Relaxed surfaces of AgIrO3 (Pmma)

Miller indices refer to the conventional cell with roughly a = 7.2 Å, b = 3.1 Å, c = 5.5 Å. A slab's termination, or an adsorbate's site, needn't be the most stable one. Unless it was free, the lattice is the bulk crystal's, which may come from another functional.

A (001) slab (4 Ag, 4 Ir and 12 O atoms), relaxed in RPBE:
20
Lattice="3.137 0 0 0 7.3121 0 0 0 25.6448" pbc="T T F"
Ag 0 1.828 7.393
O 0 0.023 8.681
O 0 3.633 8.681
O 1.568 5.484 9.922
Ir 1.568 3.672 9.972
Ir 1.568 7.296 9.972
O 1.568 1.828 10.066
O 0 3.694 11.305
O 0 7.274 11.305
Ag 0 1.828 12.787
Ag 0 5.484 12.858
O 0 0.038 14.34
O 0 3.618 14.34
O 1.568 5.484 15.579
Ir 1.568 0.016 15.673
O 1.568 1.828 15.723
Ir 1.568 3.64 15.673
O 0 3.679 16.964
O 0 7.289 16.964
Ag 0 5.484 18.252

A (001) slab with O added as an adsorbate (8 Ag, 8 Ir and 25 O atoms), relaxed in RPBE with the first 20 atoms held:
41
Lattice="6.274 0 0 0 7.3121 0 0 0 25.6448" pbc="T T F"
Ag 0 1.828 6.143
Ag 3.137 1.828 6.143
O 0 0.023 7.431
O 3.137 0.023 7.431
O 0 3.633 7.431
O 3.137 3.633 7.431
Ir 1.568 3.672 8.722
Ir 4.705 3.672 8.722
O 1.568 5.484 8.672
O 4.705 5.484 8.672
Ir 1.568 7.296 8.722
Ir 4.705 7.296 8.722
O 1.568 1.828 8.816
O 4.705 1.828 8.816
O 0 3.694 10.055
O 3.137 3.694 10.055
O 0 7.274 10.055
O 3.137 7.274 10.055
Ag 0 5.484 11.608
Ag 3.137 5.484 11.608
Ag 3.151 1.829 11.501
Ag 6.269 1.829 11.5
O 3.163 0.245 13.114
O 6.27 0.245 13.114
O 3.162 3.41 13.115
O 6.268 3.41 13.115
O 1.578 5.484 13.664
O 4.715 5.483 13.68
Ir 1.578 3.658 14.369
Ir 4.715 3.656 14.393
Ir 1.579 7.311 14.369
Ir 4.716 7.31 14.392
O 1.578 1.828 14.83
O 4.716 1.827 14.893
O 0.027 4.027 15.55
O 0.029 6.941 15.549
O 3.13 6.941 15.55
O 3.129 4.026 15.55
Ag 3.337 5.48 17.296
Ag 6.099 5.491 17.302
O 4.713 5.481 18.825

A (001) slab with O added as an adsorbate (8 Ag, 8 Ir and 25 O atoms), relaxed in RPBE with the first 20 atoms held:
41
Lattice="6.274 0 0 0 7.3121 0 0 0 25.6448" pbc="T T F"
Ag 0 1.828 6.143
Ag 3.137 1.828 6.143
O 0 0.023 7.431
O 3.137 0.023 7.431
O 0 3.633 7.431
O 3.137 3.633 7.431
Ir 1.568 3.672 8.722
Ir 4.705 3.672 8.722
O 1.568 5.484 8.672
O 4.705 5.484 8.672
Ir 1.568 7.296 8.722
Ir 4.705 7.296 8.722
O 1.568 1.828 8.816
O 4.705 1.828 8.816
O 0 3.694 10.055
O 3.137 3.694 10.055
O 0 7.274 10.055
O 3.137 7.274 10.055
Ag 0 5.484 11.608
Ag 3.137 5.484 11.608
Ag 0 1.823 11.553
Ag 3.137 1.836 11.56
O 0 0.016 13.103
O 0 3.64 13.085
O 3.137 3.715 13.087
O 3.137 7.248 13.1
O 1.655 1.833 14.343
O 4.619 1.833 14.343
Ir 1.591 0.012 14.434
Ir 4.683 0.012 14.434
Ir 1.569 3.65 14.418
Ir 4.705 3.65 14.418
O 1.49 5.485 14.46
O 4.784 5.485 14.46
O 0 0.238 15.719
O 0 3.494 15.691
O 3.137 3.693 15.7
O 3.137 7.284 15.711
Ag 3.137 5.475 17.099
O 0 7.199 17.092
Ag 0 5.077 17.16

A (001) slab with O added as an adsorbate (8 Ag, 8 Ir and 25 O atoms), relaxed in RPBE with the first 20 atoms held:
41
Lattice="6.274 0 0 0 7.3121 0 0 0 25.6448" pbc="T T F"
Ag 0 1.828 6.143
Ag 3.137 1.828 6.143
O 0 0.023 7.431
O 3.137 0.023 7.431
O 0 3.633 7.431
O 3.137 3.633 7.431
Ir 1.568 3.672 8.722
Ir 4.705 3.672 8.722
O 1.568 5.484 8.672
O 4.705 5.484 8.672
Ir 1.568 7.296 8.722
Ir 4.705 7.296 8.722
O 1.568 1.828 8.816
O 4.705 1.828 8.816
O 0 3.694 10.055
O 3.137 3.694 10.055
O 0 7.274 10.055
O 3.137 7.274 10.055
Ag 0 5.484 11.608
Ag 3.137 5.484 11.608
Ag 0 1.828 11.512
Ag 3.137 1.827 11.488
O 0 0.239 13.12
O 3.137 0.254 13.111
O 0 3.416 13.121
O 3.137 3.398 13.11
O 1.588 5.483 13.673
O 4.686 5.483 13.673
Ir 1.579 3.657 14.38
Ir 4.695 3.657 14.38
Ir 1.579 7.31 14.38
Ir 4.695 7.31 14.38
O 1.561 1.827 14.87
O 4.713 1.827 14.87
O 0 4.025 15.546
O 0 6.935 15.544
O 3.137 4.024 15.561
O 3.137 6.943 15.561
Ag 0 5.484 17.143
Ag 3.137 5.48 17.5
O 0 5.466 19.041

A (001) slab (8 Ag, 8 Ir and 24 O atoms), relaxed in RPBE with the first 20 atoms held:
40
Lattice="6.274 0 0 0 7.3121 0 0 0 25.6448" pbc="T T F"
Ag 0 1.828 6.143
Ag 3.137 1.828 6.143
O 0 0.023 7.431
O 3.137 0.023 7.431
O 0 3.633 7.431
O 3.137 3.633 7.431
Ir 1.568 3.672 8.722
Ir 4.705 3.672 8.722
O 1.568 5.484 8.672
O 4.705 5.484 8.672
Ir 1.568 7.296 8.722
Ir 4.705 7.296 8.722
O 1.568 1.828 8.816
O 4.705 1.828 8.816
O 0 3.694 10.055
O 3.137 3.694 10.055
O 0 7.274 10.055
O 3.137 7.274 10.055
Ag 0 5.484 11.608
Ag 3.137 5.484 11.608
Ag 0 1.828 11.499
Ag 3.137 1.828 11.499
O 0.001 0.219 13.098
O 3.138 0.219 13.099
O 0.001 3.437 13.098
O 3.138 3.437 13.099
O 1.569 5.484 13.731
O 4.706 5.484 13.731
Ir 1.57 0.004 14.376
Ir 4.707 0.003 14.376
Ir 1.57 3.652 14.376
Ir 4.707 3.652 14.376
O 1.57 1.828 14.809
O 4.707 1.828 14.809
O 0.001 3.955 15.58
O 3.138 3.955 15.58
O 0.002 7.013 15.58
O 3.138 7.013 15.58
Ag 0.008 5.484 17.23
Ag 3.128 5.484 17.23

A (001) slab with O2H added as an adsorbate (8 Ag, 1 H, 8 Ir and 26 O atoms), relaxed in RPBE with the first 20 atoms held:
43
Lattice="6.274 0 0 0 7.3121 0 0 0 25.6448" pbc="T T F"
Ag 0 1.828 6.143
Ag 3.137 1.828 6.143
O 0 0.023 7.431
O 3.137 0.023 7.431
O 0 3.633 7.431
O 3.137 3.633 7.431
Ir 1.568 3.672 8.722
Ir 4.705 3.672 8.722
O 1.568 5.484 8.672
O 4.705 5.484 8.672
Ir 1.568 7.296 8.722
Ir 4.705 7.296 8.722
O 1.568 1.828 8.816
O 4.705 1.828 8.816
O 0 3.694 10.055
O 3.137 3.694 10.055
O 0 7.274 10.055
O 3.137 7.274 10.055
Ag 0 5.484 11.608
Ag 3.137 5.484 11.608
Ag 0.003 1.826 11.504
Ag 3.139 1.839 11.506
O 0.01 0.241 13.111
O 3.145 0.249 13.116
O 3.134 3.42 13.12
O 6.271 3.424 13.109
O 1.58 5.49 13.671
O 4.7 5.488 13.67
Ir 1.591 0.003 14.376
Ir 4.706 0.002 14.371
Ir 1.551 3.663 14.381
Ir 4.716 3.661 14.38
O 1.566 1.832 14.849
O 4.716 1.831 14.848
O 6.272 4.051 15.526
O 3.146 6.946 15.546
O 3.131 4.003 15.57
O 0.011 6.958 15.559
Ag 3.234 5.233 17.371
Ag 6.012 6.387 17.561
O 5.391 5.826 19.469
O 3.892 5.911 19.452
H 3.689 5.277 20.167

A (001) slab with O2H added as an adsorbate (8 Ag, 1 H, 8 Ir and 26 O atoms), relaxed in RPBE with the first 20 atoms held:
43
Lattice="6.274 0 0 0 7.3121 0 0 0 25.6448" pbc="T T F"
Ag 0 1.828 6.143
Ag 3.137 1.828 6.143
O 0 0.023 7.431
O 3.137 0.023 7.431
O 0 3.633 7.431
O 3.137 3.633 7.431
Ir 1.568 3.672 8.722
Ir 4.705 3.672 8.722
O 1.568 5.484 8.672
O 4.705 5.484 8.672
Ir 1.568 7.296 8.722
Ir 4.705 7.296 8.722
O 1.568 1.828 8.816
O 4.705 1.828 8.816
O 0 3.694 10.055
O 3.137 3.694 10.055
O 0 7.274 10.055
O 3.137 7.274 10.055
Ag 0 5.484 11.608
Ag 3.137 5.484 11.608
Ag 3.137 1.819 11.536
Ag 6.273 1.82 11.532
O 3.128 0.041 13.072
O 6.27 0.068 13.075
O 0.001 3.57 13.066
O 3.148 3.598 13.066
O 1.54 5.479 14.231
O 4.733 5.478 14.233
Ir 1.561 0 14.415
Ir 1.58 3.642 14.39
Ir 4.707 3.64 14.394
Ir 4.7 7.311 14.408
O 1.592 1.82 14.484
O 4.683 1.818 14.491
O 0.024 3.685 15.665
O 3.131 3.783 15.663
O 3.129 7.197 15.659
O 6.264 7.221 15.67
Ag 3.355 5.426 17.198
Ag 6.157 5.091 17.257
H 5.628 0.468 17.396
O 5.224 0.465 18.303
O 4.985 6.383 18.562

A (001) slab (8 Ag, 8 Ir and 24 O atoms), relaxed in RPBE with the first 20 atoms held:
40
Lattice="6.274 0 0 0 7.3121 0 0 0 25.6448" pbc="T T F"
Ag 0 1.828 6.143
Ag 3.137 1.828 6.143
O 0 0.023 7.431
O 3.137 0.023 7.431
O 0 3.633 7.431
O 3.137 3.633 7.431
Ir 1.568 3.672 8.722
Ir 4.705 3.672 8.722
O 1.568 5.484 8.672
O 4.705 5.484 8.672
Ir 1.568 7.296 8.722
Ir 4.705 7.296 8.722
O 1.568 1.828 8.816
O 4.705 1.828 8.816
O 0 3.694 10.055
O 3.137 3.694 10.055
O 0 7.274 10.055
O 3.137 7.274 10.055
Ag 0 5.484 11.608
Ag 3.137 5.484 11.608
Ag 0.001 1.823 11.532
Ag 3.138 1.823 11.532
O 0.001 0.023 13.076
O 3.138 0.023 13.077
O 0.001 3.612 13.075
O 3.138 3.611 13.075
O 1.57 5.472 14.338
O 4.706 5.472 14.337
Ir 1.569 0.003 14.409
Ir 4.706 0.003 14.41
Ir 1.569 3.63 14.409
Ir 4.706 3.63 14.409
O 1.57 1.817 14.453
O 4.706 1.817 14.453
O 0.001 3.66 15.699
O 3.138 3.661 15.699
O 0.001 7.285 15.7
O 3.138 7.285 15.7
Ag 0 5.472 16.978
Ag 3.139 5.472 16.979
